Relaxed structures from a DFT study of an N vacancy near the interface of Al2O3 on GaN(0001)

They can include metastable forms and reference structures, such as a clean host or a free molecule. Learned potentials proposed many of the starting structures, and made any amorphous part.

A periodic cell (Al52Ga75H4N74O79, charge +1), relaxed in HSE06:
284
Lattice="11.4785 0 0 -0.4415 11.47 0 -0.3313 -0.3754 23.6772" pbc="T T T"
N 0.787 10.094 0.046
N 8.713 2.522 0.123
N 2.512 4.022 0.078
N 10.892 4.815 0.133
N 6.54 0.177 0.235
N 0.323 1.708 0.199
N 4.79 6.269 0.206
N 6.974 8.52 0.173
N 3.907 9.368 0.186
N 1.686 7.069 0.258
N 10.018 7.82 0.311
N 9.146 10.912 0.288
Ga 5.166 1.501 0.682
Ga 2.153 2.207 0.708
Ga 2.547 10.637 0.747
Ga 10.467 3.025 0.791
Ga 7.346 3.797 0.755
Ga 4.298 4.479 0.771
Ga 1.202 5.257 0.806
Ga 3.488 7.582 0.835
Ga 0.338 8.361 0.845
Ga 5.667 9.826 0.836
Ga 10.963 11.351 0.807
Ga 8.291 0.757 0.86
Ga 9.517 6.015 0.879
Ga 6.589 6.731 0.866
Ga 8.683 9.104 0.905
N 5.185 1.458 2.666
N 2.109 2.213 2.674
N 10.497 2.986 2.732
N 7.392 3.748 2.719
N 4.299 4.501 2.726
N 1.217 5.274 2.743
N 2.541 10.632 2.708
N 10.952 11.386 2.744
N 8.286 0.711 2.78
N 9.605 6.028 2.804
N 6.525 6.801 2.796
N 3.433 7.572 2.764
N 0.347 8.341 2.773
N 8.72 9.107 2.82
N 5.649 9.865 2.766
Ga 3.43 0.947 3.347
Ga 6.505 0.198 3.376
Ga 0.353 1.707 3.369
Ga 8.729 2.493 3.398
Ga 5.625 3.225 3.359
Ga 2.539 3.986 3.371
Ga 10.943 4.756 3.413
Ga 7.836 5.514 3.422
Ga 4.747 6.282 3.389
Ga 1.667 7.054 3.404
Ga 10.057 7.826 3.419
Ga 6.956 8.593 3.437
Ga 3.867 9.368 3.383
Ga 0.796 10.124 3.408
Ga 9.179 10.901 3.411
N 6.517 0.19 5.32
N 3.423 0.944 5.302
N 0.346 1.701 5.321
N 8.739 2.478 5.342
N 5.64 3.232 5.308
N 2.536 3.992 5.324
N 4.754 6.297 5.33
N 1.661 7.05 5.346
N 3.866 9.364 5.328
N 0.783 10.114 5.347
N 10.942 4.756 5.356
N 7.846 5.525 5.351
N 10.061 7.819 5.357
N 6.966 8.6 5.368
N 9.183 10.891 5.352
Ga 4.31 4.506 5.942
Ga 11.391 -0.077 5.999
Ga 8.287 0.687 5.975
Ga 5.183 1.453 5.958
Ga 2.103 2.207 5.979
Ga 10.51 2.969 5.993
Ga 7.403 3.742 5.974
Ga 1.225 5.268 6.001
Ga 9.614 6.033 5.988
Ga 6.525 6.807 5.973
Ga 3.428 7.577 5.965
Ga 0.346 8.331 5.999
Ga 8.745 9.104 5.993
Ga 5.631 9.881 5.973
Ga 2.543 10.637 5.98
N 8.293 0.675 7.921
N 5.175 1.454 7.9
N 2.097 2.204 7.935
N 10.521 2.957 7.946
N 7.412 3.744 7.914
N 4.313 4.516 7.879
N 9.609 6.027 7.929
N 6.539 6.822 7.909
N 3.426 7.58 7.908
N 0.349 8.319 7.946
N 8.765 9.099 7.936
N 5.631 9.889 7.914
N 2.532 10.633 7.924
N -0.074 -0.091 7.95
N 1.219 5.266 7.965
Ga 8.739 2.458 8.544
Ga 5.632 3.237 8.511
Ga 2.571 3.981 8.545
Ga 4.767 6.306 8.497
Ga 6.978 8.624 8.525
Ga 3.863 9.37 8.545
Ga 6.513 0.209 8.563
Ga 3.422 0.934 8.583
Ga 0.35 1.672 8.63
Ga 10.907 4.753 8.585
Ga 7.842 5.535 8.564
Ga 1.678 7.062 8.581
Ga 10.068 7.796 8.591
Ga 0.791 10.09 8.617
Ga 9.196 10.887 8.586
N 5.63 3.256 10.434
N 4.783 6.324 10.417
N 6.492 0.255 10.508
N 3.399 0.927 10.534
N 8.745 2.463 10.474
N 2.603 3.978 10.502
N 7.815 5.538 10.523
N 10.073 7.761 10.541
N 6.991 8.673 10.454
N 3.856 9.381 10.483
N 9.22 10.894 10.532
N 0.347 1.637 10.62
N 10.881 4.75 10.556
N 1.702 7.034 10.561
N 0.804 10.024 10.58
Ga 7.393 3.723 11.043
Ga 1.23 5.22 10.998
Ga 10.48 2.933 11.135
Ga 4.378 4.56 11.07
Ga 6.514 6.875 11.07
Ga 3.494 7.593 11.085
Ga 8.777 9.117 11.091
Ga 5.634 9.929 11.064
Ga 8.285 0.684 11.17
Ga 5.145 1.521 11.162
Ga 2.123 2.215 11.19
Ga 0.343 8.241 11.249
Ga 2.541 10.617 11.206
Ga 9.538 6.027 11.264
Ga -0.506 11.275 11.299
H 8.335 0.666 12.712
O 1.127 5.027 12.829
O 6.589 7.393 12.835
O 4.782 1.919 12.94
O 7.316 3.354 12.859
O 4.779 4.775 12.917
O 3.895 7.516 12.886
O 9.083 8.972 12.921
O 5.337 10.004 12.879
O 1.832 2.444 13.029
O 10.407 2.999 13.071
O 9.042 6.149 13.125
O -0.239 10.71 13.1
O 2.561 10.835 13.092
O 0.24 7.854 13.157
Al 5.605 3.289 13.722
Al 8.149 7.681 13.651
Al 0.524 3.588 13.772
Al 5.304 8.395 13.801
Al 8.732 2.884 13.86
Al 4.053 6.08 13.905
Al 0.865 6.381 13.92
Al 4.168 10.901 13.938
Al 10.58 9.2 14.061
Al 1.141 11.121 14.306
Al 2.849 2.37 14.491
O 8.678 1.331 14.766
O -0.265 5.234 14.803
O 2.452 6.201 14.754
O 6.98 8.627 14.847
Al 9.364 5.743 14.887
O 5.546 0.463 15.013
O 4.112 3.561 14.967
O 4.26 9.426 14.975
O 8.971 4.031 15.132
O 5.093 6.869 15.065
O 9.665 7.634 15.09
O 3.061 0.733 15.218
O 0.447 0.772 15.195
O 6.661 2.955 15.195
O 0.727 9.612 15.235
O 9.463 10.25 15.219
O 1.367 3.14 15.346
Al 10.172 0.503 15.37
Al 7.037 1.166 15.584
O 7.548 5.954 15.665
Al 7.978 9.644 15.925
Al 6.517 7.332 16.114
Al 7.467 4.215 16.22
Al 4.514 0.836 16.492
Al 2.447 6.502 16.497
Al 0.648 1.982 16.635
Al -0.103 5.065 16.593
O 7.263 11.087 16.552
Al 4.295 3.942 16.674
Al 4.091 9.165 16.661
O 10.359 1.448 16.845
O 9.776 5.826 16.903
O 0.77 6.515 16.881
O 2.612 8.22 16.863
Al 0.993 9.085 16.886
Al 9.638 7.62 16.987
O 7.991 8.284 17.073
O 6.157 1.432 17.204
O 3.814 2.358 17.283
O 5.888 4.5 17.26
O 3.216 5.197 17.411
O 5.35 8.067 17.358
O 10.781 8.905 17.436
O 0.033 3.575 17.509
O 3.987 10.755 17.473
O 8.52 3.808 17.711
Al 9.549 2.439 18.013
Al 7.144 0.344 18.069
O 1.524 1.422 18.157
O 1.551 9.854 18.485
Al 9.106 5.361 18.564
O 8.493 1.169 18.749
Al 3.251 2.311 18.95
Al 5.828 4.637 19.025
O 9.69 7.189 18.962
Al 5.079 7.689 19.066
Al 10.288 9.336 19.1
Al 1.537 -0.021 19.224
O 5.918 10.771 19.258
O -0.633 11.049 19.318
Al 0.296 3.481 19.383
O 2.127 3.685 19.397
O 10.679 4.956 19.446
Al 2.932 5.322 19.384
O 4.657 6.014 19.385
O 3.748 8.809 19.448
O 8.695 10.116 19.405
Al 4.093 10.652 19.366
O 10.535 2.22 19.508
O 7.486 5.243 19.485
O 1.664 6.637 19.477
O 3.397 0.608 19.616
Al 9.85 0.516 19.699
O 4.8 3.321 19.667
Al 1.933 8.445 19.657
Al -0.218 6.669 19.803
Al 7.12 9.666 19.884
O 6.508 8.067 19.967
O 0.092 8.504 20.08
O 1.581 -0.28 21.148
Al 7.611 5.157 21.237
O 6.715 2.109 21.317
O 0.514 3.658 21.329
O 3.102 5.132 21.319
O 3.975 10.623 21.331
O 9.289 0.647 21.431
Al 5.238 2.975 21.539
O 10.756 6.327 21.548
O 2.025 8.65 21.475
O 3.421 2.301 21.565
O 8.886 3.933 21.585
O 5.902 4.814 21.607
Al 3.17 0.465 21.68
O 7.248 9.718 21.659
O 7.994 6.816 21.781
O 4.826 7.638 21.76
O 10.014 9.243 21.775
Al 0.47 9.592 21.777
Al 8.305 2.154 21.916
Al 2.234 3.656 21.856
Al 10.579 4.549 21.925
Al 6.619 8.041 21.917
Al 4.517 5.896 22.027
Al 3.654 9.004 22.006
Al 8.759 10.476 22.147
Al 9.611 7.511 22.166
H 6.238 -0.233 22.894
H -0.03 1.313 22.858
H 1.356 6.729 22.917
N 3.097 0.529 23.657
N 5.282 2.91 23.665

A periodic cell (Al52Ga75H4N74O79, net moment 1 μB), relaxed in HSE06:
284
Lattice="11.4785 0 0 -0.4415 11.47 0 -0.3313 -0.3754 23.6772" pbc="T T T"
N 0.796 10.119 0.047
N 8.678 2.565 0.141
N 2.506 4.016 0.077
N 6.539 0.155 0.244
N 0.303 1.717 0.212
N 10.934 4.819 0.154
N 4.746 6.266 0.193
N 6.977 8.465 0.182
N 3.909 9.369 0.194
N 1.687 7.08 0.273
N 10.075 7.887 0.312
N 9.133 10.924 0.299
Ga 5.155 1.478 0.668
Ga 2.141 2.207 0.706
Ga 7.258 3.908 0.737
Ga 10.443 3.052 0.8
Ga 4.299 4.471 0.752
Ga 1.217 5.261 0.816
Ga 6.645 6.566 0.838
Ga 3.494 7.576 0.835
Ga 5.686 9.787 0.837
Ga 2.551 10.64 0.75
Ga 10.954 11.358 0.81
Ga 8.279 0.787 0.862
Ga 9.529 6.065 0.862
Ga 0.361 8.388 0.854
Ga 8.68 9.091 0.904
N 5.191 1.453 2.663
N 2.114 2.211 2.678
N 10.503 2.989 2.745
N 7.403 3.741 2.736
N 4.31 4.492 2.719
N 2.551 10.633 2.714
N 8.291 0.711 2.786
N 1.238 5.274 2.757
N 9.643 6.039 2.826
N 6.544 6.788 2.791
N 3.447 7.57 2.771
N 0.368 8.348 2.787
N 8.73 9.105 2.825
N 5.659 9.857 2.77
N 10.957 11.387 2.75
Ga 3.439 0.948 3.344
Ga 6.512 0.193 3.368
Ga 0.356 1.71 3.367
Ga 8.731 2.497 3.395
Ga 5.642 3.223 3.351
Ga 2.555 3.984 3.368
Ga 10.958 4.763 3.415
Ga 7.863 5.511 3.409
Ga 4.771 6.275 3.371
Ga 1.682 7.055 3.406
Ga 10.075 7.828 3.42
Ga 6.966 8.572 3.421
Ga 3.878 9.364 3.379
Ga 0.805 10.129 3.412
Ga 9.181 10.899 3.404
N 6.524 0.188 5.32
N 3.432 0.943 5.306
N 0.355 1.699 5.325
N 8.75 2.475 5.35
N 5.647 3.228 5.311
N 2.547 3.988 5.328
N 4.764 6.293 5.327
N 3.874 9.363 5.331
N 10.957 4.752 5.368
N 7.861 5.523 5.355
N 1.672 7.049 5.355
N 10.073 7.823 5.368
N 6.975 8.596 5.365
N 0.793 10.116 5.355
N 9.191 10.89 5.354
Ga 4.321 4.504 5.936
Ga -0.082 -0.077 5.997
Ga 8.294 0.686 5.969
Ga 5.192 1.451 5.954
Ga 2.111 2.206 5.977
Ga 10.519 2.967 5.992
Ga 7.413 3.741 5.965
Ga 1.237 5.266 6
Ga 9.626 6.033 5.981
Ga 6.536 6.802 5.962
Ga 3.441 7.573 5.959
Ga 0.357 8.331 5.999
Ga 8.752 9.103 5.987
Ga 5.642 9.876 5.964
Ga 2.553 10.636 5.978
N 8.3 0.672 7.922
N 5.182 1.452 7.901
N 2.104 2.203 7.938
N 7.419 3.742 7.914
N 4.319 4.514 7.88
N 9.618 6.026 7.931
N 6.546 6.819 7.907
N 3.435 7.578 7.909
N 8.771 9.097 7.937
N 5.639 9.886 7.912
N 2.54 10.632 7.926
N -0.068 -0.092 7.953
N 10.528 2.955 7.951
N 1.227 5.264 7.971
N 0.357 8.318 7.951
Ga 8.745 2.456 8.54
Ga 5.639 3.236 8.506
Ga 2.579 3.979 8.545
Ga 4.775 6.303 8.493
Ga 6.984 8.621 8.519
Ga 3.871 9.369 8.541
Ga 6.519 0.205 8.557
Ga 3.429 0.933 8.582
Ga 0.357 1.671 8.63
Ga 10.914 4.752 8.582
Ga 7.85 5.533 8.559
Ga 1.686 7.061 8.579
Ga 10.074 7.795 8.588
Ga 0.798 10.089 8.615
Ga 9.201 10.886 8.582
N 5.634 3.255 10.432
N 4.788 6.321 10.417
N 6.497 0.251 10.505
N 3.404 0.926 10.536
N 8.748 2.462 10.474
N 2.607 3.976 10.505
N 7.82 5.537 10.521
N 10.078 7.759 10.541
N 6.995 8.671 10.452
N 3.86 9.38 10.482
N 9.225 10.892 10.53
N 0.352 1.637 10.625
N 10.884 4.748 10.558
N 1.707 7.032 10.563
N 0.81 10.022 10.581
Ga 7.396 3.722 11.041
Ga 1.233 5.218 10.998
Ga 10.483 2.932 11.135
Ga 4.382 4.558 11.069
Ga 6.519 6.874 11.067
Ga 3.498 7.592 11.081
Ga 8.781 9.115 11.088
Ga 5.638 9.927 11.061
Ga 8.29 0.681 11.167
Ga 5.153 1.518 11.157
Ga 2.128 2.214 11.195
Ga 0.347 8.239 11.248
Ga 2.545 10.616 11.206
Ga 9.541 6.026 11.265
Ga -0.502 11.273 11.297
H 8.337 0.66 12.708
O 1.12 5.026 12.829
O 6.59 7.392 12.833
O 4.799 1.908 12.935
O 7.313 3.357 12.859
O 4.771 4.769 12.922
O 3.896 7.515 12.883
O 9.082 8.97 12.918
O 5.337 10.004 12.878
O 1.834 2.447 13.036
O 10.403 2.997 13.072
O 9.041 6.148 13.126
O -0.24 10.707 13.096
O 2.561 10.835 13.094
O 0.238 7.852 13.158
Al 5.6 3.283 13.726
Al 8.149 7.681 13.652
Al 0.516 3.589 13.776
Al 5.304 8.394 13.801
Al 8.726 2.885 13.861
Al 4.049 6.081 13.904
Al 0.857 6.378 13.924
Al 4.169 10.902 13.938
Al 10.577 9.199 14.062
Al 1.137 11.124 14.307
Al 2.832 2.373 14.512
O 2.447 6.201 14.749
O 8.666 1.329 14.76
O -0.272 5.229 14.804
O 6.975 8.628 14.844
Al 9.355 5.742 14.894
O 5.535 0.465 15.019
O 4.11 3.55 14.976
O 4.26 9.426 14.973
O 8.964 4.03 15.134
O 5.091 6.871 15.06
O 9.657 7.636 15.089
O 3.048 0.733 15.223
O 0.434 0.776 15.184
O 6.656 2.955 15.199
O 0.717 9.615 15.234
O 9.453 10.251 15.213
Al 10.161 0.503 15.365
O 1.356 3.141 15.351
Al 7.028 1.165 15.59
O 7.536 5.951 15.663
Al 7.972 9.644 15.926
Al 6.511 7.333 16.116
Al 7.459 4.214 16.23
Al 4.504 0.837 16.504
Al 2.438 6.502 16.495
Al 0.634 1.976 16.639
Al -0.117 5.063 16.598
O 7.257 11.087 16.552
Al 4.294 3.938 16.687
Al 4.083 9.163 16.661
O 10.344 1.443 16.838
O 2.6 8.222 16.849
O 9.762 5.828 16.895
O 0.759 6.515 16.869
Al 0.981 9.088 16.888
Al 9.631 7.622 16.996
O 7.981 8.281 17.067
O 6.153 1.429 17.209
O 3.807 2.356 17.297
O 5.886 4.495 17.277
O 3.212 5.2 17.399
O 5.341 8.064 17.355
O 10.768 8.914 17.434
O 0.007 3.565 17.5
O 3.984 10.751 17.469
O 8.516 3.809 17.71
Al 9.552 2.444 18.012
Al 7.143 0.343 18.075
O 1.505 1.409 18.141
O 1.539 9.853 18.479
Al 9.097 5.365 18.567
O 8.491 1.175 18.744
O 9.682 7.196 18.949
Al 3.266 2.32 18.981
Al 5.827 4.638 19.053
Al 5.071 7.69 19.07
Al 10.275 9.341 19.107
Al 1.526 -0.019 19.216
O 5.91 10.773 19.261
O -0.647 11.052 19.317
Al 0.288 3.492 19.387
O 2.114 3.691 19.366
O 10.684 4.971 19.41
Al 2.923 5.323 19.384
O 4.647 6.014 19.374
O 3.736 8.811 19.433
O 8.677 10.12 19.393
Al 4.085 10.65 19.368
O 10.533 2.224 19.508
O 7.49 5.243 19.496
O 1.659 6.642 19.466
O 3.389 0.599 19.598
Al 9.84 0.524 19.709
O 4.791 3.317 19.671
Al 1.924 8.448 19.66
Al -0.225 6.672 19.802
Al 7.11 9.667 19.898
O 6.501 8.07 19.963
O 0.084 8.502 20.071
O 1.569 -0.278 21.135
O 6.718 2.128 21.297
O 0.505 3.678 21.315
O 3.091 5.127 21.303
Al 7.615 5.167 21.259
O 3.961 10.622 21.327
O 9.274 0.655 21.437
O 3.374 2.292 21.519
O 10.75 6.329 21.54
O 2.017 8.658 21.474
Al 5.229 2.966 21.562
O 8.895 3.942 21.592
O 5.89 4.825 21.581
Al 3.151 0.463 21.682
O 4.816 7.642 21.748
O 7.242 9.717 21.668
O 8.005 6.838 21.763
O 10.013 9.267 21.759
Al 0.463 9.605 21.786
Al 8.292 2.174 21.941
Al 2.219 3.659 21.865
Al 6.616 8.034 21.937
Al 10.58 4.559 21.966
Al 4.499 5.899 22.03
Al 3.647 9.005 22.018
Al 9.62 7.525 22.178
Al 8.749 10.486 22.162
H 6.242 -0.254 22.903
H -0.053 1.323 22.871
H 1.356 6.736 22.932
N 5.219 2.853 23.619
N 3.078 0.522 23.651

A periodic cell (Al52Ga75H4N74O79, charge -1), relaxed in HSE06:
284
Lattice="11.4785 0 0 -0.4415 11.47 0 -0.3313 -0.3754 23.6772" pbc="T T T"
N 0.8 10.142 0.047
N 8.663 2.555 0.145
N 2.486 4.026 0.083
N 0.286 1.738 0.225
N 10.89 4.858 0.187
N 4.763 6.264 0.189
N 6.977 8.49 0.17
N 3.903 9.369 0.2
N 6.532 0.151 0.252
N 1.695 7.085 0.284
N 10.126 7.954 0.301
N 9.132 10.933 0.303
Ga 5.13 1.454 0.657
Ga 2.13 2.216 0.705
Ga 7.178 3.906 0.693
Ga 4.31 4.478 0.734
Ga 10.413 3.078 0.812
Ga 1.193 5.272 0.825
Ga 6.855 6.47 0.827
Ga 3.521 7.559 0.83
Ga 5.691 9.774 0.832
Ga 2.548 10.639 0.753
Ga 10.949 11.37 0.811
Ga 8.273 0.79 0.865
Ga 9.454 6.174 0.891
Ga 0.388 8.409 0.857
Ga 8.681 9.087 0.896
N 5.192 1.442 2.662
N 2.117 2.206 2.682
N 4.32 4.478 2.713
N 2.558 10.628 2.72
N 8.296 0.7 2.794
N 10.506 2.987 2.76
N 7.414 3.718 2.756
N 1.25 5.269 2.767
N 6.569 6.763 2.789
N 3.46 7.56 2.773
N 0.385 8.35 2.796
N 8.743 9.097 2.826
N 5.668 9.844 2.773
N 10.962 11.384 2.756
N 9.676 6.038 2.874
Ga 3.443 0.944 3.342
Ga 5.656 3.215 3.346
Ga 4.797 6.262 3.343
Ga 6.515 0.182 3.362
Ga 0.358 1.709 3.366
Ga 8.733 2.487 3.402
Ga 2.568 3.98 3.361
Ga 10.973 4.759 3.425
Ga 7.887 5.491 3.409
Ga 1.696 7.05 3.405
Ga 10.09 7.826 3.428
Ga 6.979 8.547 3.403
Ga 3.887 9.354 3.373
Ga 0.812 10.129 3.414
Ga 9.184 10.889 3.401
N 6.529 0.18 5.323
N 3.437 0.936 5.31
N 0.362 1.692 5.331
N 5.651 3.218 5.317
N 2.556 3.981 5.33
N 4.774 6.284 5.32
N 3.88 9.355 5.333
N 8.76 2.462 5.365
N 10.969 4.74 5.386
N 7.872 5.511 5.368
N 1.68 7.042 5.361
N 10.084 7.823 5.382
N 6.983 8.586 5.362
N 0.8 10.112 5.362
N 9.197 10.883 5.358
Ga 4.329 4.499 5.93
Ga -0.076 -0.083 5.997
Ga 8.299 0.677 5.968
Ga 5.198 1.444 5.952
Ga 2.118 2.201 5.975
Ga 10.526 2.958 5.998
Ga 7.419 3.731 5.962
Ga 1.247 5.259 6.001
Ga 9.636 6.026 5.976
Ga 6.544 6.792 5.953
Ga 3.452 7.562 5.951
Ga 0.366 8.326 6
Ga 8.756 9.095 5.985
Ga 5.65 9.866 5.956
Ga 2.561 10.63 5.975
N 8.303 0.664 7.926
N 5.185 1.445 7.904
N 2.108 2.197 7.942
N 7.423 3.734 7.918
N 4.323 4.509 7.881
N 9.624 6.02 7.935
N 6.55 6.812 7.907
N 3.441 7.571 7.909
N 8.775 9.091 7.94
N 5.643 9.879 7.91
N 2.545 10.626 7.929
N -0.063 -0.098 7.958
N 10.533 2.947 7.962
N 1.234 5.258 7.978
N 0.364 8.312 7.957
Ga 8.747 2.449 8.54
Ga 5.643 3.23 8.503
Ga 2.584 3.973 8.546
Ga 4.78 6.296 8.49
Ga 6.987 8.614 8.515
Ga 3.876 9.362 8.537
Ga 6.523 0.197 8.553
Ga 3.433 0.928 8.582
Ga 0.362 1.665 8.632
Ga 10.918 4.746 8.582
Ga 7.855 5.526 8.553
Ga 1.692 7.054 8.578
Ga 10.079 7.788 8.585
Ga 0.803 10.083 8.615
Ga 9.205 10.879 8.58
N 5.635 3.251 10.432
N 4.79 6.315 10.418
N 6.499 0.244 10.503
N 3.404 0.922 10.539
N 8.748 2.455 10.478
N 2.609 3.97 10.51
N 7.821 5.532 10.522
N 10.079 7.753 10.543
N 6.996 8.666 10.451
N 3.862 9.375 10.481
N 9.227 10.886 10.53
N 0.354 1.632 10.631
N 10.884 4.743 10.561
N 1.708 7.027 10.566
N 0.812 10.017 10.583
Ga 7.396 3.717 11.041
Ga 1.233 5.213 10.999
Ga 10.482 2.926 11.136
Ga 4.383 4.553 11.07
Ga 6.521 6.869 11.066
Ga 3.5 7.586 11.079
Ga 8.782 9.108 11.084
Ga 5.64 9.921 11.06
Ga 8.29 0.673 11.166
Ga 5.157 1.513 11.154
Ga 2.13 2.209 11.203
Ga 0.348 8.234 11.249
Ga 2.547 10.611 11.208
Ga 9.541 6.021 11.266
Ga -0.501 11.268 11.296
H 8.332 0.647 12.707
O 1.111 5.023 12.832
O 6.588 7.389 12.832
O 4.81 1.897 12.93
O 7.307 3.357 12.86
O 4.76 4.762 12.928
O 3.893 7.512 12.881
O 9.078 8.968 12.915
O 5.335 10.002 12.877
O 1.831 2.449 13.044
O 10.394 2.994 13.075
O 9.036 6.145 13.129
O -0.243 10.702 13.095
O 2.558 10.834 13.097
O 0.233 7.848 13.161
Al 5.591 3.276 13.73
Al 8.146 7.68 13.654
Al 0.504 3.589 13.781
Al 5.3 8.39 13.802
Al 8.715 2.886 13.865
Al 4.041 6.079 13.906
Al 0.847 6.373 13.928
Al 4.167 10.898 13.938
Al 10.57 9.198 14.064
Al 1.128 11.127 14.309
Al 2.81 2.376 14.534
O 2.439 6.199 14.747
O 8.65 1.327 14.756
O -0.284 5.224 14.805
O 6.967 8.628 14.841
Al 9.342 5.741 14.901
O 5.517 0.468 15.025
O 4.103 3.537 14.988
O 4.256 9.422 14.972
O 8.953 4.028 15.137
O 5.085 6.87 15.056
O 9.646 7.638 15.086
O 3.027 0.734 15.231
O 0.417 0.781 15.172
O 6.648 2.955 15.201
O 0.704 9.619 15.233
O 9.44 10.25 15.207
Al 10.145 0.502 15.361
O 1.339 3.143 15.358
Al 7.014 1.164 15.594
O 7.521 5.947 15.662
Al 7.96 9.644 15.927
Al 6.502 7.333 16.119
Al 7.445 4.213 16.241
Al 4.488 0.837 16.516
Al 2.426 6.498 16.495
O 7.245 11.089 16.55
Al 0.615 1.97 16.642
Al -0.136 5.058 16.604
Al 4.288 3.931 16.704
Al 4.072 9.16 16.662
O 10.326 1.432 16.835
O 2.585 8.221 16.835
O 9.746 5.832 16.886
O 0.746 6.508 16.862
Al 0.969 9.092 16.889
Al 9.62 7.625 17.002
O 7.967 8.277 17.06
O 6.142 1.428 17.211
O 3.792 2.352 17.313
O 5.88 4.487 17.295
O 3.202 5.198 17.389
O 5.329 8.061 17.352
O 10.754 8.92 17.428
O -0.031 3.552 17.495
O 3.974 10.747 17.464
O 8.509 3.814 17.71
Al 9.559 2.457 18.009
Al 7.139 0.348 18.079
O 1.483 1.398 18.128
O 1.526 9.853 18.471
Al 9.083 5.372 18.568
O 8.486 1.19 18.736
O 9.667 7.203 18.937
Al 3.261 2.326 19.014
Al 5.818 4.642 19.082
Al 5.059 7.692 19.075
Al 10.262 9.348 19.108
Al 1.515 -0.019 19.209
O 2.09 3.7 19.344
O 5.898 10.778 19.258
O -0.661 11.056 19.311
Al 0.27 3.506 19.401
O 10.681 4.987 19.378
Al 2.91 5.326 19.392
O 4.631 6.017 19.359
O 3.721 8.814 19.417
O 8.658 10.128 19.355
Al 4.074 10.649 19.37
O 10.528 2.229 19.51
O 7.489 5.249 19.5
O 1.651 6.647 19.459
O 3.375 0.588 19.578
Al 9.828 0.531 19.706
O 4.774 3.313 19.673
Al 1.912 8.451 19.661
Al -0.237 6.677 19.798
Al 7.103 9.671 19.892
O 6.494 8.076 19.954
O 0.075 8.499 20.058
O 1.553 -0.278 21.123
O 6.716 2.144 21.277
O 0.481 3.71 21.32
O 3.082 5.126 21.296
Al 7.605 5.176 21.27
O 3.942 10.623 21.323
O 9.262 0.662 21.429
O 3.306 2.286 21.467
O 5.869 4.83 21.536
O 10.733 6.335 21.529
O 2.006 8.664 21.472
Al 5.213 2.956 21.566
O 8.888 3.954 21.6
Al 3.124 0.462 21.686
O 4.805 7.649 21.73
O 10.008 9.292 21.73
O 7.242 9.731 21.653
O 8.003 6.854 21.753
Al 0.453 9.616 21.794
Al 2.195 3.67 21.878
Al 6.609 8.047 21.949
Al 8.279 2.184 21.952
Al 10.56 4.579 22.009
Al 4.492 5.903 22.044
Al 3.637 9.006 22.028
Al 9.62 7.544 22.182
Al 8.742 10.5 22.169
H 6.242 -0.261 22.912
H -0.073 1.343 22.884
H 1.363 6.737 22.944
N 3.05 0.515 23.646
N 5.141 2.792 23.568
